Relaxed surfaces of CaSrNaBa2B3N6 (C2/m)

Miller indices refer to the conventional cell with roughly a = 7.7 Å, b = 11.1 Å, c = 6.6 Å, beta = 126.7°. A slab's termination, or an adsorbate's site, needn't be the most stable one. Unless it was free, the lattice is the bulk crystal's, which may come from another functional.

A (11-1) slab (6 B, 4 Ba, 2 Ca, 12 N, 2 Na and 2 Sr atoms), relaxed in r2SCAN with the first 12 atoms held:
28
Lattice="6.4864 0 0 2.2619 6.4028 0 0 0 25.0013" pbc="T T F"
N 3.671 4.345 11.446
Ca 0 0 11.551
Na 3.243 0 11.551
Ba 1.131 3.201 11.551
B 4.374 3.201 11.551
N 5.078 2.057 11.655
N 1.43 1.001 13.346
N 7.339 5.41 13.356
B 2.262 1.518 14.274
Sr 5.505 1.518 14.274
Ba 3.393 4.72 14.274
B 6.636 4.72 14.274
N 2.923 2.415 8.424
N 5.752 4.138 8.364
Ba 5.356 1.583 8.455
Sr 3.435 4.794 8.866
B 2.141 1.616 9.126
B 6.605 4.828 9.1
N 1.334 0.885 9.917
N 7.458 5.479 9.912
N 3.072 1.977 15.292
N 5.958 4.074 15.28
Na 1.169 2.835 16.544
N 5.934 1.057 16.897
Ca 4.464 3.091 16.868
N 3.214 5.206 17.022
Ba 5.784 6.208 17.003
B 2.473 6.339 17.01

A (100) slab (12 B, 8 Ba, 4 Ca, 24 N, 4 Na and 4 Sr atoms), relaxed in r2SCAN:
56
Lattice="6.537 0 0 0 11.1849 0 0 0 28.1744" pbc="T T F"
Ba 3.464 2.802 7.683
B 0.36 1.987 7.874
N 5.833 1.555 8.473
N 3.706 5.096 8.569
N 6.036 9.652 8.812
B 4.571 5.327 9.519
Na 1.673 5.479 9.672
Sr 1.316 11.112 9.837
Ca 4.58 11.178 9.854
Ba 5.614 8.006 10.021
N 3.086 1.847 10.304
N 5.437 5.596 10.542
N 3.138 9.503 10.623
B 2.449 8.391 10.92
B 2.45 2.852 10.952
Ba 5.714 2.872 11.072
N 1.749 7.309 11.311
N 6.097 0.231 11.643
N 1.828 3.856 11.597
Ca 0.323 5.741 12.517
Sr 3.604 5.761 12.526
B 0.369 0.273 12.71
Na 3.775 0 12.764
N 5.355 7.483 13.39
N 5.398 3.972 13.58
N 1.186 0.284 13.771
Ba 1.357 8.655 13.825
B 4.728 8.528 13.964
B 4.799 2.936 14.21
Ba 1.633 3.062 14.35
N 1.804 5.876 14.404
N 4.129 9.565 14.594
N 4.172 1.891 14.784
Na 5.752 5.592 15.411
B 2.621 5.866 15.465
Sr 5.923 0.168 15.648
Ca 2.667 0.149 15.658
N 3.43 5.823 16.532
N 1.162 9.448 16.578
N 1.241 1.717 16.863
Ba 3.813 8.465 17.102
B 0.54 8.444 17.222
B 0.541 2.799 17.255
N 4.09 0.004 17.632
N 6.389 3.911 17.551
N 6.441 7.44 17.87
Ba 3.913 2.414 18.153
Sr 1.674 5.519 18.337
Ca 4.947 5.586 18.321
Na 1.317 11.072 18.503
B 4.956 10.92 18.655
N 3.491 4.06 19.362
N 5.821 10.688 19.606
N 3.694 7.148 19.702
B 2.63 7.58 20.301
Ba 6.063 8.395 20.492

A (10-1) slab (12 B, 8 Ba, 4 Ca, 24 N, 4 Na and 4 Sr atoms), relaxed in r2SCAN with the first 21 atoms held:
56
Lattice="6.4864 0 0 0 11.1849 0 0 0 28.2399" pbc="T T F"
N 5.933 1.746 11.95
N 5.933 9.439 11.95
N 3.692 5.592 11.981
Na 1.281 0 13.043
Ca 4.524 0 13.043
Sr 1.281 5.592 13.043
B 4.524 5.592 13.043
N 3.115 1.746 14.135
N 5.356 5.592 14.104
N 3.115 9.439 14.135
B 2.412 2.796 14.601
Ba 5.655 2.796 14.601
B 2.412 8.389 14.601
Ba 5.655 8.389 14.601
N 5.954 0 15.098
N 1.708 3.846 15.067
N 1.708 7.339 15.067
B 0.299 0 16.16
Sr 3.543 0 16.16
Ca 0.299 5.592 16.16
Na 3.543 5.592 16.16
Ba 1.27 2.384 8.011
Ba 1.27 8.801 8.011
N 5.249 2.097 8.29
N 5.249 9.088 8.29
B 4.342 3.041 8.502
B 4.342 8.144 8.502
N 3.359 3.883 8.873
N 3.359 7.302 8.873
N 1.491 0 9.038
Sr 5.473 0 9.74
Ca 2.247 5.592 9.927
B 2.299 0 10.101
Na 5.412 5.592 10.199
N 0.777 3.888 10.987
N 0.777 7.297 10.987
N 3.129 0 11.153
B 0.11 2.808 11.445
Ba 3.363 2.751 11.36
B 0.11 8.377 11.445
Ba 3.363 8.434 11.36
N 1.125 0 17.265
N 5.361 3.78 17.373
N 5.361 7.405 17.373
Ba 1.651 3.001 17.696
Ba 1.651 8.184 17.696
B 4.715 2.705 17.842
B 4.715 8.48 17.842
N 1.455 5.592 18.126
N 4.013 1.623 18.25
N 4.013 9.562 18.25
Na 5.72 0 18.67
Ca 2.71 0 19.111
B 2.348 5.592 19.169
Sr 5.437 5.592 19.249
N 3.237 5.592 20.124

A (13-1) slab (12 B, 8 Ba, 4 Ca, 24 N, 4 Na and 4 Sr atoms), relaxed in r2SCAN with the first 21 atoms held:
56
Lattice="6.4864 0 0 0.2994 10.8976 0 0 0 28.8022" pbc="T T F"
B 2.412 5.255 12.24
Ba 5.655 5.255 12.24
Ca 2.561 10.704 12.24
Na 5.805 10.704 12.24
N 3.97 8.869 13.178
N 3.692 1.57 13.295
N 1.708 5.116 13.381
Sr 1.281 2.482 13.84
B 4.524 2.482 13.84
Ba 1.43 7.931 13.84
B 4.674 7.931 13.84
N 1.153 10.745 14.3
N 5.356 3.393 14.385
N 5.377 6.992 14.502
Ca 0.299 5.158 15.44
Na 3.543 5.158 15.44
B 0.449 10.607 15.44
Ba 3.692 10.607 15.44
N 1.708 3.324 16.378
N 1.729 6.922 16.495
N 6.232 10.468 16.581
N 4.967 0.629 8.359
Ba 1.135 10.834 8.923
Ca 4.741 5.333 9.179
B 4.514 10.896 9.233
Na 1.263 5.44 9.611
N 6.107 3.749 9.985
N 5.938 7.05 9.99
N 3.744 10.536 10.29
B 0.3 2.714 10.527
B 0.277 7.999 10.499
Ba 3.7 2.349 10.635
Sr 3.667 8.13 10.776
N 1.091 8.918 11.033
N 0.922 1.681 11.112
N 3.122 5.384 11.065
B 2.406 2.383 17.042
Sr 5.681 7.78 17.047
B 2.531 7.87 17.013
Ba 5.768 2.427 17.278
N 5.373 5.218 17.308
N 3.333 8.839 17.486
N 3.077 1.411 17.702
B 4.614 5.107 18.406
Na 1.446 10.206 18.396
Ca 4.794 10.423 18.637
Ba 1.263 5.388 18.995
N 3.926 4.959 19.542
N 6.022 8.588 19.456
N 5.456 1.221 19.847
B 6.463 2.064 20.13
Sr 3.332 2.577 20.076
B 0.626 8.146 20.116
N 0.929 2.99 20.163
N 1.681 7.555 20.666
Ba 4.157 7.215 20.881

A (010) slab (6 B, 4 Ba, 2 Ca, 12 N, 2 Na and 2 Sr atoms), relaxed in r2SCAN with the first 12 atoms held:
28
Lattice="6.4864 0 0 -1.9625 6.2355 0 0 0 25.2387" pbc="T T F"
Ba 1.131 1.559 10.696
B 4.374 1.559 10.696
B 0.15 4.677 10.696
Ba 3.393 4.677 10.696
N 3.671 2.025 11.746
N 0.853 4.211 11.746
B 0 0 13.492
Sr 3.243 0 13.492
N 0.832 1.062 13.492
Na -0.981 3.118 13.492
Ca 2.262 3.118 13.492
N 3.692 5.174 13.492
N 1.399 2.065 7.908
B 2.262 3.118 7.853
N 3.125 4.171 7.908
Ca 0 0 8.012
Sr -0.981 3.118 8.026
Na 3.243 0 8.274
N 5.052 1.117 9.579
N -0.528 5.118 9.579
N 3.58 2.098 15.034
N 0.944 4.137 15.034
B 4.357 1.526 15.968
B 0.167 4.709 15.968
Ba 1.08 1.598 16.553
Ba 3.444 4.638 16.553
N 5.106 0.957 16.898
N -0.582 5.279 16.898
